Relaxed crystal structures

CsAgCrTe2 (Cccm), relaxed in r2SCAN+rVV10:
{"group": "Cccm", "cell": {"a": 15.927, "b": 6.321, "c": 6.228}, "sites": [["Cr", "4a", 0, 0, 0.25], ["Ag", "4b", 0, 0.5, 0.25], ["Cs", "4f", 0.25, 0.75, 0], ["Te", "8l", 0.1064, 0.2296, 0]]}

K4CrAgAs2 (Pmma), relaxed in r2SCAN+rVV10:
{"group": "Pmma", "cell": {"a": 5.821, "b": 9.98, "c": 8.063}, "sites": [["Cr", "2a", 0, 0, 0], ["Ag", "2d", 0, 0.5, 0.5], ["As", "2e", 0.25, 0, 0.2586], ["As", "2f", 0.25, 0.5, 0.7585], ["K", "4k", 0.25, 0.1721, 0.6338], ["K", "4k", 0.25, 0.669, 0.1428]]}

K4CrAgP2 (Pmma), relaxed in r2SCAN+rVV10:
{"group": "Pmma", "cell": {"a": 5.728, "b": 9.824, "c": 7.869}, "sites": [["Cr", "2a", 0, 0, 0], ["Ag", "2d", 0, 0.5, 0.5], ["P", "2e", 0.25, 0, 0.2524], ["P", "2f", 0.25, 0.5, 0.7523], ["K", "4k", 0.25, 0.1713, 0.6323], ["K", "4k", 0.25, 0.6679, 0.1405]]}

K4CrAgAs3 (P21/m), relaxed in r2SCAN+rVV10:
{"group": "P2_1/m", "cell": {"a": 6.491, "b": 5.628, "c": 14.851, "beta": 92.8}, "sites": [["Cr", "2a", 0, 0, 0], ["Ag", "2d", 0.5, 0, 0.5], ["As", "2e", 0.2008, 0.25, 0.1166], ["As", "2e", 0.8153, 0.25, 0.1134], ["As", "2e", 0.3138, 0.25, 0.613], ["K", "2e", 0.4891, 0.25, 0.915], ["K", "2e", 0.9768, 0.25, 0.7728], ["K", "2e", 0.9887, 0.25, 0.4257], ["K", "2e", 0.5242, 0.25, 0.2892]]}

Cs4CrAgAs3 (Pm), relaxed in r2SCAN+rVV10:
{"group": "Pm", "cell": {"a": 7.003, "b": 6.019, "c": 15.395, "beta": 91.82}, "sites": [["Cs", "1a", 0, 0, 0], ["Cs", "1a", 0.0085, 0, 0.6426], ["Cs", "1a", 0.4767, 0, 0.1329], ["Cs", "1a", 0.4937, 0, 0.5095], ["Cs", "1b", 0.4684, 0.5, 0.327], ["Cs", "1b", 0.493, 0.5, 0.7049], ["Cs", "1b", 0.9466, 0.5, 0.1837], ["Cs", "1b", 0.981, 0.5, 0.8316], ["Cr", "2c", 0.9817, 0.2736, 0.4118], ["Ag", "2c", 0.4915, 0.2501, 0.919], ["As", "1a", 0.1473, 0, 0.3121], ["As", "1a", 0.6581, 0, 0.8125], ["As", "1a", 0.7953, 0, 0.3165], ["As", "1b", 0.1695, 0.5, 0.5243], ["As", "1b", 0.3211, 0.5, 0.0243], ["As", "1b", 0.8147, 0.5, 0.5267]]}

Cs2CrAs2 (Amm2), relaxed in r2SCAN+rVV10:
{"group": "Amm2", "cell": {"a": 5.955, "b": 7.119, "c": 16.023}, "sites": [["Cr", "4c", 0.2731, 0, 0], ["As", "4e", 0.5, 0.1753, 0.1097], ["As", "4d", 0, 0.174, 0.9049], ["Cs", "2b", 0.5, 0, 0.4184], ["Cs", "2b", 0.5, 0, 0.7855], ["Cs", "2a", 0, 0, 0.5908], ["Cs", "2a", 0, 0, 0.2206]]}

Cs4CrAgAs3 (Pm), relaxed in r2SCAN+rVV10:
{"group": "Pm", "cell": {"a": 8.163, "b": 6.121, "c": 12.979, "beta": 104.71}, "sites": [["Cs", "1a", 0, 0, 0], ["Cs", "1a", 0.0683, 0, 0.7053], ["Cs", "1a", 0.4551, 0, 0.2058], ["Cs", "1a", 0.5986, 0, 0.5395], ["Cs", "1b", 0.1974, 0.5, 0.2789], ["Cs", "1b", 0.3374, 0.5, 0.6168], ["Cs", "1b", 0.7196, 0.5, 0.1187], ["Cs", "1b", 0.7901, 0.5, 0.825], ["Cr", "2c", 0.9019, 0.2715, 0.4095], ["Ag", "2c", 0.3955, 0.2499, 0.9109], ["As", "1a", 0.1455, 0, 0.434], ["As", "1a", 0.5496, 0, 0.8113], ["As", "1a", 0.9232, 0, 0.2646], ["As", "1b", 0.2415, 0.5, 0.0106], ["As", "1b", 0.6365, 0.5, 0.3927], ["As", "1b", 0.8597, 0.5, 0.5638]]}

K4CrAgAs3 (P21/m), relaxed in r2SCAN+rVV10:
{"group": "P2_1/m", "cell": {"a": 7.765, "b": 5.708, "c": 12.29, "beta": 107.23}, "sites": [["Cr", "2a", 0, 0, 0], ["Ag", "2d", 0.5, 0, 0.5], ["As", "2e", 0.2765, 0.25, 0.0204], ["As", "2e", 0.0297, 0.25, 0.8354], ["As", "2e", 0.6612, 0.25, 0.3896], ["K", "2e", 0.104, 0.25, 0.5844], ["K", "2e", 0.192, 0.25, 0.2837], ["K", "2e", 0.5552, 0.25, 0.7974], ["K", "2e", 0.7083, 0.25, 0.1325]]}

K4CrAgP3 (P21/m), relaxed in r2SCAN+rVV10:
{"group": "P2_1/m", "cell": {"a": 7.44, "b": 5.643, "c": 12.045, "beta": 106.12}, "sites": [["Cr", "2a", 0, 0, 0], ["Ag", "2d", 0.5, 0, 0.5], ["P", "2e", 0.2681, 0.25, 0.0104], ["P", "2e", 0.0366, 0.25, 0.8434], ["P", "2e", 0.6589, 0.25, 0.3908], ["K", "2e", 0.0999, 0.25, 0.5862], ["K", "2e", 0.1867, 0.25, 0.2803], ["K", "2e", 0.5531, 0.25, 0.8005], ["K", "2e", 0.7019, 0.25, 0.1333]]}
